Relaxed structures from a DFT study of an O vacancy near the interface of SiO2 on Si3N4

They can include metastable forms and reference structures, such as a clean host or a free molecule. Learned potentials proposed many of the starting structures, and made any amorphous part.

A periodic cell (H11N81O74Si97, charge +2), relaxed in r2SCAN:
263
Lattice="11.3 0 0 0 11.3 0 0.0291 0.0511 25.4063" pbc="T T T"
O 6.284 10.166 0.143
N 1.745 6.578 0.26
Si 6.868 8.654 0.26
O 8.947 5.956 0.403
N 10.678 7.921 0.427
Si 3.226 9.785 0.36
O 10.48 10.63 0.392
Si 9.567 2.138 0.62
O 11.114 2.665 0.555
O 4.916 5.934 0.712
N 4.199 8.418 0.819
Si 1.129 1.734 0.887
N 1.671 9.344 0.896
Si 3.355 3.84 1.076
Si 6.043 4.824 1.067
N 3.787 11.189 1.115
O 2.496 2.48 1.229
N 8.356 3.099 1.289
Si 5.521 10.952 1.299
Si 9.992 6.646 1.42
N 6.255 1.096 1.581
N 4.972 3.526 1.572
N 6.626 7.987 1.833
N 9.215 0.847 1.887
N 11.19 5.5 1.933
Si 1.509 6.138 1.879
Si 10.581 11.127 1.985
Si 7.749 1.634 2.106
N 2.665 4.916 2.204
N 0.661 0.867 2.253
N 7.056 5.299 2.401
Si 5.046 8.461 2.397
Si 5.453 2.225 2.641
Si 1.311 9.209 2.599
Si 8.028 3.931 2.77
N 5.225 10.099 2.82
N 9.143 7.109 2.906
N 10.978 9.748 2.898
Si 3.762 11.05 2.903
Si 7.385 6.931 2.954
N 1.481 7.537 3.019
H 10.274 9.027 3.021
N 7.001 2.634 3.37
Si 10.987 4.617 3.41
H 3.601 6.958 3.478
N 2.396 10.191 3.526
N 4.263 1.324 3.578
N 0.903 3.43 3.666
N 9.489 3.862 3.707
N 4.412 7.519 3.689
Si 0.716 1.713 3.826
Si 2.413 4.253 3.767
H 9.724 1.864 4.096
N 10.475 1.297 4.457
Si 9.668 6.712 4.543
N 2.454 5.682 4.648
N 11.177 5.99 4.6
N 6.833 7.385 4.58
Si 1.358 6.915 4.681
N 1.961 1.158 4.91
N 3.447 3.542 4.939
Si 3.526 1.884 5.09
N 8.444 5.552 5.112
Si 1.9 10.732 5.112
H 7.383 2.486 5.212
Si 5.25 7.221 5.161
Si 9.039 4.014 5.438
N 0.337 10.417 5.682
Si 10.295 0.319 5.791
N 8.071 2.702 5.943
Si 3.311 4.998 5.913
Si 7.795 6.845 5.926
N 9.285 7.771 5.857
N 4.869 5.677 6.01
N 1.871 7.692 6.175
N 3.084 10.153 6.24
H 10.905 4.941 6.339
N 8.939 10.679 6.279
H 5.571 10.685 6.39
N 10.201 4.269 6.626
N 5.078 8.288 6.554
N 4.194 1.545 6.659
Si 3.365 8.529 6.783
Si 9.314 9.08 6.904
Si 4.305 11.14 6.953
N 10.749 0.86 7.327
N 2.276 5.167 7.329
Si 5.794 5.278 7.425
N 7.009 6.559 7.4
Si 0.372 10.646 7.389
Si 7.486 2.492 7.544
N 6.081 3.552 7.635
Si 1.832 6.794 7.714
N 7.716 9.164 7.76
Si 8.005 10.9 7.752
N 6.818 0.87 7.913
Si 6.342 8.145 7.855
N 10.782 9.29 7.966
Si 4.697 2.555 8.065
N 1.647 0.211 8.163
Si 10.27 3.796 8.232
N 0.604 3.163 8.275
N 3.168 7.692 8.308
Si 0.549 1.501 8.42
N 8.938 2.722 8.511
Si 1.981 4.068 8.608
N 4.244 10.852 8.686
N 4.9 5.549 8.844
N 3.285 3.087 8.861
N 0.606 6.955 8.943
Si 5.69 0.376 9.231
N 8.898 11.184 9.198
Si 0.27 8.608 9.312
Si 4.301 7.029 9.432
Si 2.629 10.97 9.435
N 5.621 8.16 9.467
Si 9.419 1.484 9.609
N 10.246 4.853 9.584
H 5.289 5 9.604
N 5.129 1.87 9.694
N 1.732 9.551 9.889
N 11.109 1.29 9.996
H 9.365 4.906 10.076
N 1.742 4.832 10.156
Si 0.272 5.735 10.197
N 6.484 10.658 10.315
Si 3.604 2.308 10.395
N 2.451 1.004 10.682
Si 8.074 11.18 10.682
Si 5.879 9.147 10.847
N 10.939 8.691 10.911
N 8.458 1.58 11.017
N 3.882 6.517 11.039
H 8.819 7.062 11.078
Si 2.961 5.035 11.339
Si 0.698 0.873 11.376
Si 1.208 9.221 11.483
N 3.759 3.509 11.678
N 11.197 6.247 11.845
Si 10.011 7.547 11.785
O 7.045 8.729 11.947
N 4.48 9.203 11.932
N 8.732 10.735 12.235
Si 3.798 7.653 12.327
N 0.98 10.691 12.303
N 2.065 8.018 12.437
Si 9.119 1.142 12.509
N 10.802 1.593 12.641
O 2.266 5.402 12.785
O 5.749 4.777 12.913
Si 1.185 6.605 12.93
Si 7.459 9.929 13.006
N 6.123 11.066 13.065
Si 4.684 3.556 13.161
Si 4.626 10.272 13.331
N 9.688 8.175 13.356
O 5.556 2.268 13.523
H 10.223 9.026 13.504
O 3.277 11.162 13.588
O 8.151 1.583 13.765
N 4.721 7.058 13.763
Si 1.712 10.753 13.831
Si 6.089 5.986 13.932
Si 6.586 1.14 13.977
O 1.412 2.937 14.013
O 7.544 6.765 13.965
Si 0.188 1.887 14.137
O 0.87 6.842 14.534
O 3.777 3.723 14.562
Si 8.486 7.98 14.553
O 0.872 0.526 14.706
O 1.541 9.42 14.701
N 7.615 9.458 14.671
N 4.873 9.561 14.915
Si 2.426 3.197 15.245
Si 4.567 7.928 15.248
O 10.54 2.49 15.335
O 6.248 5.177 15.358
Si 1.578 8.004 15.445
O 6.421 0.55 15.502
Si 6.316 10.202 15.635
O 3.095 7.614 15.835
O 9.205 7.817 16.014
O 1.614 4.41 16.149
O 2.475 1.887 16.236
O 5.688 7.429 16.349
Si 6.379 6.002 16.737
Si 0.205 4.597 16.824
Si 10.39 2.071 16.901
O 10.6 5.857 16.902
O 0.861 8.206 16.882
O 8.86 1.82 17.226
O 6.194 9.954 17.248
O 0.138 0.945 17.315
Si 9.336 6.88 17.305
Si 1.761 0.867 17.354
O 7.895 6.132 17.37
O 2.046 10.548 17.456
O 10.912 3.43 17.698
O 5.508 5.211 17.811
Si 1.292 9.225 18.076
O 4.653 2.825 18.384
O 6.934 0.704 18.619
Si 7.971 1.894 18.577
Si 5.912 10.778 18.613
O 2.297 1.54 18.727
O 7.221 3.319 18.679
O 9.793 7.528 18.731
O 11.19 9.722 18.738
O 4.465 0.184 18.815
Si 5.733 3.965 18.793
Si 3.853 1.648 19.157
O 2.13 8.329 19.176
Si 10.125 8.883 19.616
O 8.996 1.614 19.786
O 8.692 9.549 19.89
O 6.138 9.824 19.914
O 5.531 4.593 20.251
O 3.676 6.534 20.627
Si 2.371 7.507 20.571
O 3.884 2.096 20.707
O 1.113 6.467 20.837
Si 7.423 9.769 20.898
O 1.824 3.865 21.045
O 10.856 8.921 21.121
Si 8.892 1.027 21.283
Si 4.744 5.497 21.327
O 7.676 11.268 21.541
O 10.25 0.175 21.551
Si 3.09 3.079 21.71
Si 0.942 5.08 21.701
O 2.568 8.726 21.676
O 10.732 4.467 21.807
O 7.312 8.582 21.994
O 5.814 6.387 22.111
O 8.894 2.37 22.185
O 4.019 4.32 22.234
Si 10.808 10.134 22.206
O 1.096 10.81 22.679
O 2.539 1.988 22.804
Si 10.067 3.324 22.778
Si 6.871 7.293 22.929
O 11.269 2.233 23.106
Si 2.17 9.435 23.052
O 1.466 5.418 23.196
O 8.145 6.336 23.295
Si 1.227 1.28 23.381
O 10.08 9.64 23.525
O 1.151 8.447 23.801
O 3.682 6.774 23.937
O 9.379 4.119 24.01
O 3.271 9.951 24.088
Si 2.486 5.748 24.397
N 6.167 7.783 24.407
Si 8.336 5.271 24.531
H 9.232 1.605 24.734
O 1.392 0.912 24.915
O 3.092 4.361 24.954
O 6.882 4.735 25.034
Si 4.718 7.245 25.124
Si 9.927 9.34 25.133
O 8.42 8.935 25.32
Si 1.025 8.111 25.402

A periodic cell (H11N81O74Si97, charge +2), relaxed in r2SCAN:
263
Lattice="11.3 0 0 0 11.3 0 0.0291 0.0511 25.4063" pbc="T T T"
O 6.298 10.131 0.115
Si 6.872 8.614 0.222
O 9.009 5.879 0.349
N 1.801 6.468 0.33
Si 3.209 9.704 0.266
O 10.519 10.583 0.304
N 10.715 7.867 0.44
Si 9.641 2.249 0.648
O 5.001 5.922 0.78
N 4.185 8.351 0.807
O 11.077 2.959 0.938
N 1.675 9.257 0.859
Si 1.153 2.031 1.014
Si 6.13 4.792 1.04
N 3.771 11.128 1.06
N 8.298 3.079 1.247
Si 5.505 10.908 1.246
Si 3.483 3.83 1.293
Si 10.016 6.601 1.383
N 6.261 1.031 1.593
O 2.555 2.542 1.648
N 5.094 3.508 1.699
N 9.275 0.866 1.819
N 6.631 7.966 1.833
Si 1.547 6.132 1.946
Si 10.637 11.122 1.853
Si 7.775 1.578 2.035
N 11.219 5.515 1.995
N 0.681 0.895 2.194
N 2.738 4.964 2.329
N 7.114 5.267 2.411
Si 5.026 8.405 2.356
Si 1.311 9.187 2.555
Si 5.522 2.157 2.698
Si 8.039 3.871 2.746
N 10.991 9.776 2.849
N 5.192 10.052 2.773
Si 7.406 6.902 2.916
N 9.153 7.072 2.914
H 10.276 9.057 2.91
Si 3.749 11.027 2.859
N 1.498 7.542 3.069
N 7.088 2.533 3.386
Si 10.991 4.624 3.433
H 3.66 6.859 3.462
N 2.386 10.184 3.498
N 4.307 1.267 3.616
N 0.886 3.437 3.742
N 9.48 3.878 3.706
N 4.431 7.47 3.693
Si 0.717 1.704 3.802
Si 2.4 4.245 3.836
H 9.693 1.624 3.902
N 10.474 1.308 4.453
Si 9.692 6.74 4.546
N 11.184 5.999 4.65
N 6.862 7.253 4.603
N 2.438 5.668 4.734
Si 1.368 6.924 4.71
N 1.958 1.145 4.897
N 3.442 3.519 4.993
Si 3.533 1.855 5.095
Si 1.901 10.718 5.078
H 7.404 2.413 5.194
Si 5.25 7.148 5.16
N 8.541 5.535 5.269
Si 9.053 3.921 5.407
N 0.34 10.4 5.672
Si 10.296 0.306 5.766
N 9.273 7.804 5.855
N 8.052 2.67 5.953
Si 3.308 4.97 5.965
N 4.872 5.649 6.049
Si 7.823 6.846 5.988
N 1.868 7.704 6.208
N 3.088 10.151 6.23
H 10.929 4.898 6.286
N 8.932 10.696 6.294
H 5.563 10.64 6.451
N 10.236 4.219 6.601
N 5.078 8.236 6.558
N 4.19 1.53 6.682
Si 3.355 8.535 6.783
Si 9.315 9.102 6.917
Si 4.291 11.133 6.984
N 10.765 0.872 7.287
N 2.279 5.174 7.377
N 7.015 6.554 7.443
Si 0.385 10.648 7.372
Si 5.8 5.264 7.471
Si 7.46 2.483 7.553
N 6.063 3.541 7.659
Si 1.831 6.805 7.739
N 7.716 9.168 7.769
Si 7.997 10.908 7.777
N 6.807 0.869 7.938
Si 6.357 8.138 7.907
N 10.774 9.312 7.966
Si 4.668 2.546 8.099
N 1.64 0.219 8.165
N 0.564 3.185 8.275
Si 10.231 3.82 8.254
N 3.185 7.704 8.324
Si 0.531 1.498 8.416
N 8.92 2.736 8.506
Si 1.967 4.086 8.651
N 4.223 10.849 8.71
N 3.254 3.085 8.891
N 4.9 5.55 8.874
N 0.597 6.97 8.94
N 8.892 11.204 9.219
Si 5.668 0.376 9.266
Si 0.253 8.623 9.318
Si 4.306 7.027 9.478
N 5.628 8.158 9.495
Si 2.609 10.985 9.459
Si 9.396 1.512 9.63
N 10.203 4.912 9.559
H 5.245 4.979 9.639
N 5.097 1.87 9.721
N 1.717 9.55 9.879
N 11.095 1.316 9.979
H 9.343 4.921 10.091
N 1.697 4.834 10.177
Si 0.245 5.766 10.211
N 6.486 10.659 10.315
Si 3.574 2.312 10.452
N 2.414 1.012 10.685
Si 8.062 11.205 10.728
N 10.915 8.708 10.9
Si 5.885 9.155 10.888
N 8.441 1.614 11.019
H 8.797 7.085 11.027
N 3.85 6.505 11.054
Si 0.65 0.9 11.415
Si 2.919 5.026 11.385
Si 1.184 9.23 11.494
N 3.661 3.484 11.745
N 11.16 6.277 11.833
Si 9.963 7.569 11.779
O 7.077 8.767 11.949
N 4.481 9.185 11.934
N 0.951 10.706 12.283
N 8.726 10.793 12.274
Si 3.772 7.65 12.352
N 2.037 8.023 12.412
Si 9.091 1.216 12.544
N 10.801 1.663 12.624
O 2.209 5.422 12.797
O 5.595 4.744 12.96
Si 1.139 6.628 12.955
Si 7.47 9.946 13.054
N 6.113 11.072 13.063
Si 4.516 3.552 13.322
N 9.615 8.184 13.329
Si 4.629 10.258 13.35
O 3.272 11.133 13.53
O 5.387 2.242 13.641
H 10.213 8.971 13.563
O 8.036 1.676 13.708
N 4.658 7.061 13.775
Si 1.706 10.784 13.823
Si 6.022 5.967 13.938
O 7.466 6.761 13.882
Si 6.508 1.159 14.003
Si 0.128 1.97 14.184
O 1.181 3.182 14.298
O 0.811 6.898 14.524
O 0.938 0.631 14.615
Si 8.439 7.916 14.552
O 3.595 3.791 14.675
O 1.487 9.448 14.667
N 7.599 9.428 14.697
N 4.869 9.55 14.921
O 10.254 2.236 15.238
O 6.229 5.172 15.343
Si 4.515 7.924 15.276
O 6.41 0.525 15.506
Si 2.254 3.34 15.531
Si 1.505 8.045 15.466
Si 6.307 10.185 15.677
O 3.029 7.655 15.831
O 9.201 7.654 15.947
O 2.463 1.874 16.248
O 5.635 7.4 16.349
O 1.565 4.334 16.673
Si 6.352 5.975 16.744
Si 10.241 2.014 16.841
O 0.771 8.273 16.871
O 10.598 5.786 17.121
O 0.098 0.972 17.241
O 8.746 1.548 17.161
Si 9.337 6.776 17.308
O 6.173 9.94 17.276
Si 1.702 0.908 17.362
O 7.844 6.107 17.368
O 1.978 10.59 17.42
O 10.575 3.34 17.678
Si 0.271 4.616 17.72
O 5.477 5.136 17.765
Si 1.211 9.299 18.068
O 4.69 2.785 18.34
Si 7.971 1.784 18.552
O 7.284 3.253 18.605
Si 5.829 10.769 18.638
O 4.369 0.151 18.747
O 6.823 0.707 18.716
O 2.261 1.567 18.733
Si 5.802 3.9 18.742
O 9.63 7.58 18.692
O 11.105 9.754 18.739
Si 3.835 1.641 19.111
O 2.148 8.465 19.112
Si 9.981 8.911 19.555
O 9.056 1.469 19.701
O 8.571 9.654 19.801
O 6.023 9.844 19.959
O 3.834 6.571 20.139
O 5.716 4.6 20.192
Si 0.666 4.864 20.151
Si 2.465 7.437 20.339
O 1.846 3.799 20.515
O 1.222 6.38 20.494
O 3.945 2.13 20.647
Si 7.362 9.873 20.873
Si 4.805 5.624 21.049
O 10.637 4.487 21.105
O 10.621 8.779 21.053
Si 8.946 1.002 21.245
Si 3.09 3.268 21.412
O 7.641 0.05 21.528
O 10.226 0.097 21.649
O 2.747 8.337 21.675
O 3.897 4.589 21.919
O 8.911 2.437 22.002
O 5.758 6.543 21.966
O 7.263 8.727 22.018
Si 10.831 9.986 22.14
Si 10.021 3.576 22.345
O 1.113 10.27 22.393
O 2.588 2.49 22.715
Si 6.792 7.408 22.845
O 11.242 2.704 22.933
Si 2.149 9.15 22.922
O 8.083 6.513 23.262
O 10.106 9.455 23.489
Si 1.36 2.956 23.612
O 9.352 4.373 23.609
O 1.418 4.633 23.73
O 1.225 8.114 23.774
O 3.667 6.549 23.984
O 3.215 9.743 24.025
Si 8.343 5.368 24.386
N 6.108 7.775 24.386
Si 2.527 5.499 24.541
H 9.564 1.803 24.687
O 1.477 1.908 24.858
O 6.933 4.765 24.99
Si 4.698 7.154 25.108
Si 9.957 9.264 25.071
O 3.353 4.242 25.157
Si 1.062 7.975 25.364
O 8.448 8.882 25.391

A periodic cell (H11N81O74Si97, charge +1, net moment 1 μB), relaxed in r2SCAN:
263
Lattice="11.3 0 0 0 11.3 0 0.0291 0.0511 25.4063" pbc="T T T"
O 6.286 10.171 0.143
N 1.748 6.583 0.26
Si 6.869 8.658 0.263
O 8.932 5.982 0.409
N 10.684 7.926 0.432
Si 3.225 9.791 0.356
O 10.485 10.636 0.396
Si 9.572 2.152 0.621
O 11.117 2.682 0.572
O 4.917 5.942 0.716
N 4.199 8.425 0.819
Si 1.132 1.744 0.887
N 1.674 9.347 0.898
Si 3.357 3.848 1.072
Si 6.046 4.831 1.065
N 3.789 11.194 1.113
O 2.501 2.486 1.23
N 8.354 3.106 1.289
Si 5.522 10.955 1.298
Si 9.993 6.653 1.42
N 6.257 1.1 1.577
N 4.974 3.531 1.568
N 6.626 7.99 1.837
N 9.219 0.856 1.888
N 11.19 5.501 1.929
Si 1.509 6.142 1.876
Si 10.585 11.134 1.985
Si 7.751 1.64 2.103
N 2.664 4.92 2.203
N 0.668 0.87 2.251
N 7.056 5.302 2.403
Si 5.045 8.464 2.397
Si 5.454 2.229 2.636
Si 1.312 9.21 2.598
Si 8.028 3.934 2.772
N 5.227 10.103 2.818
N 9.146 7.112 2.907
N 10.98 9.752 2.897
Si 3.763 11.052 2.898
Si 7.387 6.933 2.954
N 1.482 7.538 3.022
H 10.276 9.034 3.027
N 7 2.637 3.368
Si 10.992 4.613 3.404
H 3.603 6.961 3.48
N 2.401 10.191 3.52
N 4.265 1.326 3.572
N 0.908 3.426 3.663
N 9.496 3.856 3.703
N 4.415 7.519 3.69
Si 0.723 1.708 3.826
Si 2.417 4.252 3.764
H 9.73 1.855 4.097
N 10.482 1.287 4.454
Si 9.672 6.703 4.54
N 2.461 5.679 4.647
N 11.183 5.983 4.595
N 6.838 7.38 4.58
Si 1.363 6.91 4.684
N 1.966 1.151 4.909
N 3.45 3.537 4.935
Si 3.531 1.879 5.089
N 8.447 5.541 5.104
Si 1.909 10.723 5.11
H 7.39 2.482 5.209
Si 5.255 7.213 5.161
Si 9.048 4.006 5.437
N 0.345 10.399 5.671
Si 10.303 0.301 5.784
N 8.081 2.692 5.937
Si 3.317 4.991 5.912
Si 7.801 6.834 5.923
N 9.292 7.756 5.853
N 4.878 5.664 6.003
N 1.876 7.681 6.18
N 3.097 10.136 6.227
H 10.907 4.942 6.345
N 8.946 10.662 6.266
H 5.582 10.677 6.365
N 10.205 4.268 6.629
N 5.085 8.276 6.555
N 4.204 1.532 6.65
Si 3.372 8.515 6.789
Si 9.321 9.065 6.899
Si 4.319 11.125 6.941
N 10.76 0.841 7.315
N 2.283 5.152 7.324
Si 5.804 5.259 7.419
N 7.016 6.541 7.394
Si 0.379 10.625 7.381
Si 7.499 2.474 7.54
N 6.092 3.534 7.626
Si 1.84 6.777 7.719
N 7.72 9.145 7.743
Si 8.009 10.882 7.742
N 6.826 0.853 7.901
Si 6.349 8.126 7.856
N 10.788 9.27 7.955
N 1.663 0.191 8.136
Si 4.707 2.538 8.063
Si 10.281 3.778 8.233
N 0.617 3.145 8.261
N 3.181 7.667 8.309
Si 0.568 1.481 8.407
N 8.956 2.696 8.498
Si 1.99 4.053 8.607
N 4.256 10.83 8.669
N 4.91 5.527 8.836
N 3.297 3.072 8.854
N 0.605 6.934 8.934
Si 5.7 0.353 9.225
N 8.908 11.152 9.18
Si 0.271 8.589 9.307
Si 4.316 7.003 9.438
Si 2.637 10.949 9.419
N 5.636 8.134 9.464
Si 9.441 1.446 9.588
N 10.254 4.836 9.584
H 5.288 4.968 9.594
N 5.136 1.847 9.683
N 1.735 9.529 9.863
N 11.129 1.251 9.97
N 1.752 4.821 10.148
H 9.398 4.823 10.12
Si 0.279 5.72 10.203
N 6.499 10.631 10.296
Si 3.611 2.286 10.393
N 2.461 0.979 10.654
Si 8.09 11.154 10.674
Si 5.903 9.12 10.849
N 10.949 8.67 10.905
N 8.482 1.553 10.99
N 3.908 6.481 11.041
H 8.834 7.041 11.072
Si 2.968 5.009 11.343
Si 0.706 0.835 11.366
Si 1.23 9.189 11.468
N 3.75 3.479 11.675
N 11.206 6.229 11.848
Si 10.018 7.528 11.791
O 7.08 8.709 11.933
N 4.508 9.163 11.926
N 8.757 10.712 12.22
Si 3.817 7.62 12.332
N 1.034 10.656 12.281
N 2.082 7.978 12.395
Si 9.141 1.124 12.49
N 10.84 1.532 12.598
O 2.269 5.378 12.782
O 5.714 4.74 12.947
Si 1.198 6.588 12.938
Si 7.496 9.9 13.008
N 6.158 11.033 13.04
Si 4.638 3.52 13.195
Si 4.669 10.243 13.319
N 9.681 8.148 13.358
O 5.518 2.224 13.514
H 10.242 8.976 13.538
O 3.349 11.172 13.52
O 8.126 1.59 13.691
N 4.716 7.038 13.778
Si 1.8 10.737 13.798
Si 6.585 1.122 13.946
Si 6.08 5.952 13.956
O 7.531 6.743 13.957
Si 0.173 1.8 14.136
O 1.281 2.97 14.121
O 0.906 6.874 14.535
O 3.712 3.687 14.552
Si 8.487 7.94 14.572
O 0.972 0.491 14.673
O 1.705 9.393 14.652
N 7.631 9.435 14.674
N 4.894 9.547 14.91
O 10.305 2.074 15.2
Si 2.343 3.279 15.323
Si 4.585 7.916 15.266
O 6.254 5.165 15.385
O 6.441 0.537 15.473
Si 1.63 8.015 15.465
Si 6.333 10.195 15.64
O 3.131 7.596 15.892
O 9.203 7.773 16.02
O 1.644 4.482 16.21
O 2.451 1.926 16.272
O 5.735 7.437 16.344
Si 11.3 4.712 16.364
Si 10.306 2.059 16.811
Si 6.414 6.005 16.759
O 0.867 8.314 16.851
O 10.71 5.988 17.182
O 8.807 1.735 17.258
O 10.754 3.511 17.335
O 6.193 9.99 17.262
Si 1.717 0.948 17.39
O 0.105 1.017 17.358
O 7.914 6.128 17.399
Si 9.373 6.879 17.359
O 2.028 10.625 17.487
O 5.512 5.237 17.827
Si 1.274 9.297 18.075
O 4.656 2.837 18.394
Si 7.956 1.905 18.602
Si 5.887 10.804 18.632
O 6.886 0.741 18.702
O 7.218 3.34 18.695
O 11.171 9.777 18.746
O 4.433 0.196 18.832
O 2.277 1.584 18.778
Si 5.731 3.982 18.796
O 9.658 7.647 18.783
Si 3.839 1.672 19.166
O 2.106 8.38 19.176
Si 10.086 8.968 19.623
O 8.962 1.646 19.836
O 8.693 9.702 19.95
O 6.118 9.845 19.936
O 5.518 4.613 20.257
O 3.667 6.575 20.621
Si 2.355 7.543 20.553
O 3.895 2.126 20.722
O 1.107 6.508 20.86
Si 7.398 9.834 20.927
O 1.813 3.89 21.052
O 10.84 8.976 21.126
Si 8.846 1.068 21.327
Si 4.729 5.53 21.315
O 10.205 0.225 21.628
O 7.619 11.324 21.61
Si 3.085 3.11 21.706
Si 0.933 5.11 21.692
O 2.563 8.757 21.674
O 10.722 4.501 21.813
O 7.307 8.621 22.008
O 5.804 6.419 22.105
O 8.869 2.415 22.229
O 4.002 4.362 22.237
Si 10.784 10.169 22.22
O 1.082 10.838 22.689
O 2.534 2.018 22.807
Si 10.063 3.36 22.784
Si 6.865 7.319 22.918
Si 2.158 9.46 23.045
O 11.265 2.271 23.12
O 1.453 5.431 23.201
O 8.138 6.357 23.293
Si 1.22 1.309 23.376
O 10.077 9.638 23.539
O 1.152 8.462 23.804
O 3.683 6.783 23.94
O 9.395 4.154 24.031
O 3.263 9.966 24.088
Si 2.484 5.755 24.388
N 6.169 7.791 24.411
Si 8.334 5.296 24.528
H 9.242 1.619 24.734
O 1.387 0.933 24.911
O 3.093 4.371 24.954
O 6.885 4.747 25.034
Si 4.719 7.251 25.123
Si 9.93 9.345 25.14
O 8.425 8.944 25.349
Si 1.029 8.117 25.398
